Relaxed structures: amorphous Zr39La31Al30 oxide

A learned potential made each cell by melting and quenching, and DFT then relaxed it at 0 K.

A cell of the glass, with its volume free (Al11La11O61Zr14), relaxed in r2SCAN+rVV10:
97
Lattice="10.9853 0 0 0 10.9853 0 0 0 10.9853" pbc="T T T"
O 3.581 3.668 0.02
O 9.973 6.386 0.099
O 9.155 1.28 0.158
O 3.805 6.875 0.277
Al 10.094 8.123 0.332
O 1.094 0.507 0.574
O 0.437 3.457 0.722
Al 5.194 7.85 0.694
O 5.799 1.408 0.769
O 5.687 4.376 0.952
O 6.721 7.067 1.314
La 3.457 10.728 1.398
O 8.392 4.592 1.642
Zr 10.311 4.783 1.685
O 2.702 2.049 1.822
O 7.167 10.018 1.812
Al 6.844 5.308 1.882
O 9.396 8.18 1.996
Zr 4.023 3.624 2.075
Al 7.631 8.385 2.117
O 4.597 8.587 2.186
La 2.574 7.122 2.333
O 0.324 6.375 2.517
La 0.429 1.588 2.733
La 7.201 1.317 2.8
O 2.109 9.515 2.94
O 3.238 5.085 2.988
O 5.472 2.94 3.228
O 10.391 3.576 3.306
Al 10.244 7.4 3.418
O 4.432 0.325 3.513
O 9.489 0.427 3.497
O 6.662 5.33 3.699
O 7.508 8.222 3.86
O 10.803 8.83 4.278
La 5.238 9.266 4.345
O 1.692 1.708 4.647
O 9.432 6.402 4.617
Al 1.594 9.064 4.598
Zr 8.898 9.875 4.614
Al 6.015 3.748 4.709
O 7.073 10.76 4.711
O 2.414 7.47 4.805
O 7.455 2.648 4.853
Zr 3.488 1.067 5.101
La 9.349 3.923 5.331
Zr 7.312 6.612 5.293
O 4.667 2.811 5.643
O 2.243 10.34 5.634
O 5.835 7.726 5.974
O 6.229 4.869 6.115
O 8.784 8.289 6.236
Al 1.996 6.617 6.328
O 9.361 10.778 6.345
O 0.304 5.65 6.401
O 4.794 10.877 6.518
Al 10.015 6.964 6.559
O 10.886 2.829 6.669
O 0.686 8.019 6.741
La 0.584 0.666 6.771
La 7.079 1.001 6.788
O 2.689 4.837 6.786
O 8.455 5.784 6.896
Al 3.781 3.451 7.028
O 2.901 1.819 7.221
O 8.158 3.002 7.524
O 2.999 7.302 7.717
Zr 0.811 4.187 7.757
Zr 6.92 4.725 8.028
Zr 9.053 9.376 7.998
La 5.157 8.335 8.118
O 7.12 9.651 8.174
Zr 3.91 0.462 8.357
O 4.945 3.716 8.363
O 9.868 7.421 8.438
O 0.067 10.052 8.479
O 8.816 0.586 8.729
Zr 1.37 8.363 8.669
O 2.93 9.755 8.729
O 5.912 6.254 8.846
O 5.775 1.125 8.915
O 2.164 3.577 9.034
O 10.084 4.414 8.988
O 1.132 6.206 9.136
O 0.227 1.733 9.322
Zr 9.104 2.526 9.342
La 3.53 5.537 9.448
Al 10.385 6.076 9.454
O 7.291 3.493 9.836
O 3.491 1.201 10.19
Zr 10.596 10.977 10.338
Zr 5.426 2.777 10.379
O 9.127 9.325 10.382
O 5.365 9.104 10.475
La 7.089 10.692 10.501
Zr 1.877 2.401 10.709
O 0.658 8.727 10.716

A cell of the glass, with its volume free (Al11La11O61Zr14), relaxed in r2SCAN+rVV10:
97
Lattice="10.8154 0 0 0 10.8154 0 0 0 10.8154" pbc="T T T"
O 5.415 10.407 0.181
O 1.973 0.555 0.317
O 4.336 6.754 0.298
O 6.063 4.126 0.568
O 0.096 5.091 0.566
La 1.492 3.177 0.699
O 8.229 5.361 1.014
La 2.075 6.695 1.284
La 8.772 1.189 1.547
O 4.219 1.401 1.56
O 3.471 4.21 1.69
La 6.248 6.545 1.752
Zr 5.219 3.176 2.115
Zr 9.732 5.432 2.331
O 10.772 7.283 2.258
O 4.552 8.852 2.282
Zr 5.694 10.557 2.284
O 6.688 1.726 2.523
O 9.567 3.206 2.527
La 2.269 0.174 2.651
O 7.358 9.629 2.79
O 1.079 4.773 2.896
O 8.335 6.762 3.129
O 10.801 0.867 3.154
O 2.048 2.477 3.162
O 3.473 6.355 3.16
O 2.002 8.676 3.302
O 6.003 4.701 3.403
Zr 2.916 4.479 3.843
Al 0.413 8.034 3.797
Zr 0.273 2.954 3.928
O 4.464 0.052 3.958
Zr 3.886 8.098 4.055
O 4.338 2.968 4.192
O 5.919 7.341 4.234
Zr 7.903 8.232 4.374
O 9.866 9.025 4.377
O 9.801 4.655 4.536
La 7.777 3.191 4.617
O 8.46 0.958 4.8
Al 5.691 5.675 4.895
Zr 10.379 0.194 5.124
Al 4.613 1.444 5.066
O 0.673 6.993 5.174
O 1.564 4.269 5.429
Al 0.166 5.399 5.61
O 4.079 6.017 5.591
O 1.309 10.052 5.582
O 0.182 2.028 5.73
O 6.194 1.585 5.854
O 6.585 4.694 6.003
O 8.405 6.996 5.955
O 7.094 9.456 6.018
O 3.89 8.661 6.088
Al 7.633 0.314 6.265
O 3.433 1.136 6.313
Al 4.406 7.166 6.929
O 9.445 10.532 6.862
Zr 2.698 10.196 7.016
O 8.286 3.381 7.082
La 10.35 8.24 7.08
O 10.33 5.518 7.235
O 6.108 6.959 7.337
Zr 8.002 5.46 7.383
La 2.143 2.803 7.465
Al 6.957 8.494 7.518
O 4.407 3.518 7.593
Zr 6.273 2.764 7.706
O 7.448 0.879 7.96
O 1.605 8.803 8.075
O 1.447 0.624 8.255
O 8.432 8.124 8.375
O 3.749 7.28 8.544
O 5.984 9.465 8.62
La 9.752 1.237 8.798
O 6.644 4.4 8.9
O 3.492 10.258 9.148
O 0.446 3.223 9.167
Al 1.985 7.437 9.159
Zr 10.742 5.202 9.322
O 5.637 1.645 9.399
O 8.751 5.391 9.358
O 0.132 7.272 9.372
Al 6.643 0.114 9.452
La 4.407 4.873 9.639
O 2.056 5.645 9.584
Al 1.574 10.139 9.731
O 3.129 2.851 9.929
O 10.619 10.126 10.008
Zr 4.771 8.535 10.152
Zr 3.917 1.046 10.346
Al 7.74 4.257 10.462
La 9.023 8.414 10.539
O 8.075 10.719 10.466
O 8.604 2.691 10.56
O 2.324 8.539 10.576
O 6.632 7.963 10.785

A cell of the glass, with its volume free (Al11La11O61Zr14), relaxed in r2SCAN+rVV10:
97
Lattice="10.9655 0 0 0 10.9655 0 0 0 10.9655" pbc="T T T"
Al 8.325 4.028 0.153
La 10.738 6.131 0.388
O 8.361 5.852 0.605
O 9.599 0.297 0.661
O 3.778 3.951 0.85
O 4.225 9.456 0.923
La 0.635 1.774 1.124
O 2.029 6.947 1.09
O 4.992 6.563 1.384
O 4.615 1.098 1.65
O 10.536 9.017 1.608
O 8.385 3.315 1.727
O 1.292 4.096 2.002
Zr 3.066 5.398 2.021
La 5.792 3.185 2.192
O 7.127 8.417 2.179
Zr 5.174 8.333 2.368
O 10.397 6.129 2.671
O 1.898 0.758 2.772
La 8.672 10.118 2.949
O 10.309 1.413 3.122
Al 8.884 2.491 3.141
La 8.156 6.349 3.213
Zr 3.837 0.334 3.345
La 0.896 8.174 3.271
O 7.53 1.422 3.352
O 4.139 4.621 3.616
O 3.271 9.055 3.617
Zr 0.463 4.752 3.737
O 1.939 6.09 3.726
O 6.717 4.705 3.785
O 5.507 10.085 3.902
O 4.789 1.951 4.115
O 9.472 3.726 4.242
O 5.291 7.195 4.195
O 9.433 8.194 4.203
Zr 0.827 1.044 4.567
Al 5.386 5.457 4.621
O 1.123 3.075 4.909
O 0.516 10.037 4.913
O 2.798 0.771 5.325
O 8.434 10.574 5.32
La 6.557 0.994 5.42
Zr 4.474 8.781 5.356
La 3.4 3.316 5.654
O 10.806 5.336 5.679
O 8.17 6.471 5.898
Al 9.408 7.718 5.893
O 10.325 1.463 6.12
Zr 10.048 3.478 6.222
O 5.133 4.881 6.275
O 0.269 7.77 6.32
Al 1.113 9.308 6.393
O 5.358 10.219 6.52
O 2.577 5.455 6.561
O 2.834 9.306 6.569
O 5.056 7.602 6.883
O 4.854 1.894 7.018
Zr 9.348 10.782 7.037
O 8.348 3.904 7.16
Zr 3.643 0.304 7.336
O 8.847 8.732 7.27
Zr 0.83 6.017 7.367
Al 8.16 5.667 7.461
O 0.382 10.229 7.666
Zr 4.124 6.056 7.842
O 7.795 0.713 7.891
O 0.311 4.042 7.869
O 2.146 1.255 8.133
O 9.65 6.399 8.253
La 6.249 8.984 8.401
La 6.212 3.26 8.55
O 6.739 5.64 8.545
O 2.22 6.776 8.689
Al 0.857 0.413 8.909
O 4.059 4.366 8.945
Al 9.338 8.102 8.963
O 4.113 10.185 9.107
O 10.479 1.545 9.179
Al 0.142 3.202 9.374
O 9.386 9.953 9.403
O 4.855 7.304 9.573
O 7.734 7.815 9.763
Zr 8.459 0.752 10.006
O 4.503 1.963 9.963
O 7.967 2.642 9.995
O 10.808 8.085 10.06
O 1.672 3.006 10.232
Al 3.405 3.331 10.214
La 2.699 8.368 10.281
O 6.7 10.774 10.434
O 1.108 10.583 10.481
O 10.108 3.99 10.578
Zr 6.48 6.339 10.579
Zr 4.832 0.194 10.827
O 6.464 4.356 10.918
Al 10.506 9.714 10.931

A cell of the glass, with its volume free (Al10La12O61Zr14), relaxed in r2SCAN+rVV10:
97
Lattice="11.0127 0 0 0 11.0127 0 0 0 11.0127" pbc="T T T"
Zr 2.178 8.08 0.087
O 8.015 6.352 0.197
O 0.615 9.459 0.237
O 5.419 4.905 0.29
Zr 4.725 0.22 0.484
O 2.277 4.638 0.614
O 5.933 9.515 0.562
O 0.099 0.937 0.737
Zr 9.749 2.568 0.753
O 8.123 3.694 1.106
O 5 2.444 1.244
O 3.564 7.273 1.25
Zr 9.97 10.288 1.234
O 2.731 0.773 1.261
O 8.576 0.735 1.651
Al 5.206 4.092 1.821
O 0.983 7.216 1.751
O 9.33 8.365 1.936
Zr 7.892 5.597 2.05
O 6.284 6.969 2.223
Zr 2.486 5.832 2.255
O 5.252 0.035 2.464
O 10.655 2.886 2.538
La 7.014 9.285 2.507
O 9.873 5.717 2.711
La 6.858 1.767 2.777
Al 10.551 7.388 2.754
O 6.589 4.151 2.994
O 4.15 4.87 3.001
La 1.371 1.098 3.074
O 10.762 10.431 3.157
Al 10.726 4.338 3.488
O 1.318 4.968 3.65
Zr 5.253 6.72 4.035
O 5.397 8.71 4.125
O 7.666 6.137 4.207
O 3.178 6.928 4.19
O 2.611 9.887 4.164
Zr 4.434 10.726 4.335
O 10.901 8.012 4.37
O 6.737 10.987 4.5
O 4.096 1.684 4.575
Al 10.338 9.965 4.823
O 1.132 2.57 4.895
O 9.758 4.001 4.966
O 7.52 2.261 5.145
Zr 7.5 4.284 5.06
O 9.849 0.911 5.234
La 2.978 3.981 5.222
Zr 1.866 8.228 5.165
O 8.699 9.655 5.375
Al 8.128 0.537 5.557
Al 10.554 2.48 5.593
O 5.475 4.188 5.584
O 5.736 6.948 5.997
O 0.574 9.816 6.074
O 1.046 6.33 6.417
La 6.667 9.075 6.381
O 4.75 10.565 6.374
La 9.761 6.453 6.595
La 5.396 1.905 6.729
O 7.734 4.897 6.911
O 2.788 8.191 6.929
O 7.4 0.508 7.215
O 3.015 2.603 7.258
O 10.837 2.712 7.333
O 3.636 5.364 7.305
Zr 5.666 5.425 7.359
Al 0.038 9.823 7.763
O 10.181 8.308 7.971
Al 1.507 2.855 8.061
Zr 2.221 6.489 8.052
O 9.874 0.024 8.252
La 3.767 9.765 8.375
O 5.747 3.591 8.46
Al 10.266 1.641 8.672
O 9.542 5.794 8.714
O 6.394 9.432 8.675
O 1.477 10.057 8.782
O 1.744 4.396 8.911
O 6.463 6.369 8.867
Zr 7.638 10.926 9.274
O 0.906 1.801 9.361
O 3.445 7.522 9.441
La 7.919 4.457 9.61
O 8.961 2.065 9.75
O 3.557 1.028 9.762
La 4.076 3.331 10.042
O 1.033 6.655 9.975
La 9.738 7.593 10.142
O 6.221 0.914 10.203
Al 0.998 4.902 10.435
Zr 1.701 0.264 10.559
O 8.789 9.821 10.59
La 5.591 7.311 10.791
O 3.312 9.756 10.82
O 10.521 4.168 10.855

A cell of the glass, with its volume free (Al11La11O61Zr14), relaxed in r2SCAN+rVV10:
97
Lattice="10.9569 0 0 0 10.9569 0 0 0 10.9569" pbc="T T T"
O 1.863 8.19 0.284
O 4.917 10.775 0.257
Al 3.044 6.936 0.44
O 8.642 1.708 0.66
Zr 8.346 8.8 0.977
La 6.304 5.709 1.08
O 9.901 7.155 1.275
O 4.452 7.514 1.328
O 6.352 2.365 1.382
O 2.059 5.734 1.375
O 8.243 4.643 1.784
Zr 10.209 5.091 1.794
Zr 4.727 9.492 1.85
O 9.955 9.993 1.77
O 6.891 10.084 1.897
O 10.317 3.11 2.321
Zr 8.209 2.692 2.416
O 7.2 7.452 2.381
La 0.869 8.081 2.428
O 2.763 9.895 2.369
O 5.174 4.366 2.632
Al 5.128 2.541 2.654
O 3.301 2.556 2.702
O 4.858 0.508 2.968
Zr 2.736 0.716 3.276
Al 10.161 10.881 3.269
La 3.137 5.126 3.387
O 0.178 5.485 3.512
O 8.654 0.768 3.589
O 0.664 0.89 3.68
O 6.463 2.147 3.841
O 5.286 9.001 3.848
Zr 6.723 10.834 3.838
O 2.415 7.304 4.065
Al 6.642 7.666 4.086
O 10.634 9.434 4.166
O 8.563 3.511 4.351
O 7.743 9.066 4.504
La 10.835 3.292 4.736
O 5.161 6.586 4.798
O 3.129 0.257 5.163
Al 9.326 8.888 5.22
O 2.171 4.184 5.322
O 7.517 6.53 5.434
Zr 3.674 8.126 5.417
Zr 7.407 2.588 5.657
O 6.562 0.549 5.899
O 9.959 7.437 5.869
La 0.789 10.722 6.13
Al 6.061 5.851 6.164
O 9.987 4.782 6.44
Al 8.928 6.179 6.426
La 1.041 6.381 6.372
O 1.947 8.769 6.405
O 9.487 10.117 6.402
Zr 4.547 0.366 6.636
O 4.941 9.278 6.564
O 8.984 2.073 6.709
O 6.674 4.218 6.674
O 3.366 6.657 6.79
O 1.185 2.04 6.908
O 4.681 2.323 7.045
Zr 2.751 3.432 7.113
O 5.789 6.601 7.74
O 2.873 0.118 7.96
La 8.125 10.745 7.958
O 1.45 4.625 8.052
O 4.202 4.589 8.093
O 8.705 6.27 8.23
Al 5.402 9.027 8.259
Al 4.091 6.411 8.421
O 7.085 8.615 8.416
La 9.525 3.619 8.491
O 0.139 10.918 8.467
Al 1.263 1.366 8.649
O 0.48 7.11 8.637
O 5.435 10.834 8.576
Zr 5.818 3.531 8.657
Al 7.152 6.838 8.919
O 7.471 2.117 9.042
O 4.078 8.197 9.025
O 2.681 2.435 9.067
La 1.692 9.02 9.093
O 0.101 2.391 9.605
O 6.645 5.084 9.644
Zr 3.798 0.755 9.759
Zr 9.966 6.993 9.947
O 5.084 2.314 10.088
O 3.492 5.93 10.06
La 1.792 4.239 10.286
O 10.093 8.924 10.276
O 1.934 0.337 10.434
O 7.992 10.395 10.472
O 10.502 5.053 10.62
O 7.789 7.294 10.574
La 10.407 0.365 10.818
Zr 6.822 1.098 10.832

A cell of the glass, with its volume free (Al11La11O63Zr15), relaxed in r2SCAN+rVV10:
100
Lattice="10.998 0 0 0 10.998 0 0 0 10.998" pbc="T T T"
Al 7.838 4.491 0.129
O 6.499 8.241 0.07
Zr 8.306 7.324 0.204
O 5.334 1.347 0.336
La 2.464 1.001 0.549
La 0.549 4.478 0.817
Zr 4.922 7.007 0.935
O 6.847 5.946 1.022
O 9.274 5.475 1.083
O 0.183 0.523 1.247
O 7.914 0.562 1.255
O 3.513 3.117 1.403
La 0.255 9.253 1.484
O 6.962 3.503 1.664
O 3.067 7.839 1.721
O 0.454 6.833 1.872
Zr 6.288 1.451 2.136
O 8.898 7.843 2.148
O 10.899 3.326 2.542
Al 6.651 5.027 2.511
Al 9.826 6.39 2.504
O 4.957 5.505 2.606
O 2.613 10.709 2.645
O 5.399 10.612 2.666
O 2.058 5.175 2.943
Al 2.004 6.921 2.929
O 5.633 7.971 2.862
La 9.818 1.423 3.038
Zr 3.89 9.243 3.131
Zr 3.687 3.992 3.269
La 7.492 9.452 3.335
O 9.944 10.041 3.468
O 5.172 2.403 3.753
O 7.573 1.106 3.882
O 9.844 5.633 4.041
O 7.229 5.716 4.002
O 3.474 7.25 4.132
O 1.153 8.126 4.051
O 2.381 2.926 4.355
Zr 5.474 6.761 4.729
La 3.238 0.968 4.832
La 0.486 4.147 4.913
O 4.597 4.907 5.062
Zr 10.56 9.02 5.112
O 8.866 7.826 5.15
O 3.514 9.558 5.159
O 10.294 2.05 5.256
Al 8.553 6.015 5.28
O 6.428 8.725 5.361
Zr 6.579 1.827 5.514
O 5.475 0.179 5.683
O 0.631 10.658 5.813
Zr 2.465 7.727 5.918
O 2.03 5.761 5.951
O 6.825 3.777 6.288
Al 5.119 4.079 6.485
O 7.096 6.488 6.455
O 4.694 2.393 6.649
O 9.672 5.323 6.621
O 4.443 7.48 6.623
O 0.496 7.969 6.65
Al 7.797 8.256 6.626
O 9.122 9.872 6.604
Zr 9.852 0.886 6.808
Zr 5.032 9.587 6.802
O 7.99 1.555 6.887
O 2.61 0.884 7.171
Al 1.537 10.568 7.324
O 1.712 3.675 7.519
Al 2.653 5.118 7.496
O 2.665 9.224 7.669
O 4.376 4.91 7.819
Al 4.006 1.484 8.006
Zr 10.829 6.484 8.009
O 9.047 7.661 7.954
O 6.597 8.835 7.968
La 8.388 3.86 8.138
O 10.268 2.339 8.194
O 4.93 0.007 8.4
O 2.061 6.495 8.431
O 0.17 10.771 8.404
La 5.808 6.579 8.693
Al 0.638 3.289 8.798
Zr 9.729 9.347 8.775
O 8.484 10.966 9.067
O 10.889 4.865 9.208
O 3.676 2.383 9.459
O 0.229 7.968 9.478
Zr 2.35 8.324 9.485
O 8.059 5.895 9.755
O 6.547 3.857 9.859
O 4.2 7.895 10.043
La 6.486 10.472 10.098
O 0.981 2.563 10.372
La 9.777 1.254 10.524
O 9.01 3.294 10.574
Zr 4.801 3.391 10.705
O 1.958 9.819 10.746
O 4.42 5.408 10.839
O 9.254 9.095 10.768
